Relaxed surfaces of Sc2SeSiB (P-6m2)

Miller indices refer to the conventional cell with roughly a = 3.6 Å, c = 7.1 Å. A slab's termination, or an adsorbate's site, needn't be the most stable one. Unless it was free, the lattice is the bulk crystal's, which may come from another functional.

A (10-12) slab (6 B, 12 Sc, 6 Se and 6 Si atoms), relaxed in r2SCAN with the first 10 atoms held:
30
Lattice="3.5428 0 0 0 9.5373 0 0 0 27.4268" pbc="T T F"
Se 0 2.957 12.148
Si 1.771 7.726 12.148
Sc 0 0.235 12.532
Sc 1.771 5.021 12.546
B 0 7.068 12.93
Se 1.771 0.983 14.496
Si 0 5.752 14.496
Sc 0 3.046 14.895
Sc 1.771 7.799 14.881
B 1.771 5.093 15.279
Si 1.771 2.057 7.331
Se 0 6.963 7.327
Sc 0 4.154 7.894
Sc 1.771 8.892 7.899
B 0 1.687 8.434
Si 0 0.172 9.782
Se 1.771 4.924 9.765
Sc 0 7.013 10.13
Sc 1.771 2.227 10.209
B 1.771 9.098 10.612
Si 1.771 3.779 16.839
Se 0 8.515 16.864
Sc 1.771 1.101 17.222
Sc 0 5.802 17.302
B 0 3.006 17.564
Sc 1.771 3.785 19.438
Si 0 1.791 19.472
Se 1.771 6.447 19.497
Sc 0 8.631 19.506
B 1.771 0.787 19.619

A (0001) slab (4 B, 8 Sc, 4 Se and 4 Si atoms), relaxed in r2SCAN:
20
Lattice="3.5428 0 0 0 6.1364 0 0 0 29.502" pbc="T T F"
Se 1.771 5.094 7.514
Sc 1.771 3.242 9.317
Sc 0 5.99 9.262
Si 0 2.03 10.977
Si 1.771 5.129 11.148
B 1.771 1.025 11.233
B 0 4.086 11.199
Sc 0 0.023 12.941
Sc 1.771 3.04 12.898
Se 0 2.047 14.744
Se 1.771 5.115 14.758
Sc 1.771 3.091 16.561
Sc 0 6.108 16.604
B 1.771 1.018 18.303
B 0 4.093 18.269
Si 0 2.061 18.354
Si 1.771 5.099 18.525
Sc 0 0.174 20.185
Sc 1.771 2.921 20.24
Se 0 2.026 21.988

A (20-23) slab (8 B, 16 Sc, 8 Se and 8 Si atoms), relaxed in r2SCAN with the first 15 atoms held:
40
Lattice="3.5428 0 0 1.7714 17.261 0 0 0 24.8496" pbc="T T F"
Se 3.543 13.443 10.694
Sc 1.771 15.542 10.808
B 1.771 0.361 10.911
Si 1.771 8.719 11.343
Sc 3.543 10.799 11.446
Se 3.543 3.995 11.992
Sc 1.771 6.093 12.106
B 3.543 8.174 12.208
Si 3.543 16.532 12.641
Sc 3.543 1.351 12.743
Se 1.771 11.807 13.29
Sc 3.543 13.906 13.404
B 1.771 15.986 13.506
Si 3.543 7.083 13.939
Sc 1.771 9.163 14.041
Si 1.771 2.258 7.314
Sc 3.543 4.271 7.633
Se 1.771 15.044 7.981
Sc 3.543 16.993 8.324
B 3.543 2.092 8.482
Si 3.543 10.297 8.616
Sc 1.771 12.43 8.944
Se 1.771 5.733 9.033
Sc 3.543 7.796 9.578
B 1.771 10.004 9.76
Si 3.543 0.859 10.048
Sc 1.771 2.959 10.139
Se 1.771 2.335 14.577
Sc 3.543 4.501 14.659
B 1.771 6.426 14.755
Si 1.771 14.91 15.389
Sc 3.543 17.003 15.531
B 3.543 13.981 15.793
Sc 1.771 12.27 15.904
Se 3.543 10.104 16.147
Sc 3.543 7.453 16.492
Si 1.771 5.486 16.796
B 3.543 4.551 17.083
Sc 1.771 2.781 17.201
Se 3.543 0.754 17.396

A (10-11) slab (6 B, 12 Sc, 6 Se and 6 Si atoms), relaxed in r2SCAN with the first 14 atoms held:
30
Lattice="3.5428 0 0 1.7714 7.9195 0 0 0 30.697" pbc="T T F"
Sc 1.771 7.235 11.701
Se 3.543 5.146 11.933
Sc 3.543 2.661 13.107
Si 1.771 0.592 13.347
B 3.543 0.196 14.29
Sc 3.543 6.046 14.53
Se 1.771 3.957 14.761
Sc 1.771 1.472 15.936
Si 1.771 7.323 16.176
B 3.543 6.926 17.118
Sc 1.771 4.857 17.358
Se 3.543 2.769 17.59
Sc 3.543 0.283 18.764
Si 3.543 6.134 19.004
Si 1.771 2.678 7.575
Sc 3.543 4.705 7.595
B 3.543 2.674 8.775
Se 1.771 6.329 8.76
Sc 1.771 0.476 9.019
Sc 1.771 3.807 10.269
Si 3.543 1.749 10.551
B 1.771 1.41 11.488
B 1.771 5.65 19.919
Sc 3.543 3.657 20.119
Se 1.771 1.528 20.416
Sc 3.543 7.038 21.827
Si 1.771 4.966 21.948
B 3.543 4.145 22.48
Sc 1.771 2.431 22.929
Se 3.543 0.45 23.462

A (11-24) slab (9 B, 18 Sc, 9 Se and 9 Si atoms), relaxed in r2SCAN:
45
Lattice="6.1364 0 0 0 10.1741 0 0 0 25.0846" pbc="T T F"
Se 5.178 6.642 7.247
Si 5.124 1.41 7.393
Sc 0.06 3.889 7.634
Sc 6.05 9.106 7.603
B 0.977 1.677 7.866
Si 2.087 0.096 8.523
Se 2.103 5.266 8.562
Sc 3.005 2.667 8.746
Sc 3.152 7.745 8.789
B 4.124 0.312 8.907
Sc 0.004 6.58 9.941
Se 5.09 4.024 9.981
Si 5.107 9.103 10.042
Sc 6.134 1.425 10.077
B 1.021 9.213 10.071
Sc 3.043 0.203 11.279
Se 2.056 2.778 11.266
Sc 3.042 5.348 11.252
Si 2.021 7.858 11.254
B 4.068 7.872 11.29
Se 5.086 1.538 12.542
Sc 0.001 4.109 12.506
B 1.002 6.625 12.542
Si 5.1 6.625 12.542
Sc 0.001 9.142 12.579
Se 2.056 0.299 13.819
Sc 3.043 2.873 13.806
Si 2.021 5.392 13.831
B 4.068 5.379 13.794
Sc 3.042 7.903 13.833
Sc 6.134 1.651 15.008
B 1.021 4.037 15.014
Si 5.107 4.147 15.042
Sc 0.004 6.67 15.144
Se 5.09 9.227 15.104
B 4.124 2.764 16.178
Sc 3.005 0.409 16.338
Sc 3.152 5.505 16.296
Se 2.103 7.984 16.523
Si 2.087 2.981 16.562
B 0.977 1.399 17.219
Sc 6.05 4.144 17.481
Sc 0.06 9.362 17.451
Si 5.124 1.666 17.692
Se 5.178 6.609 17.837
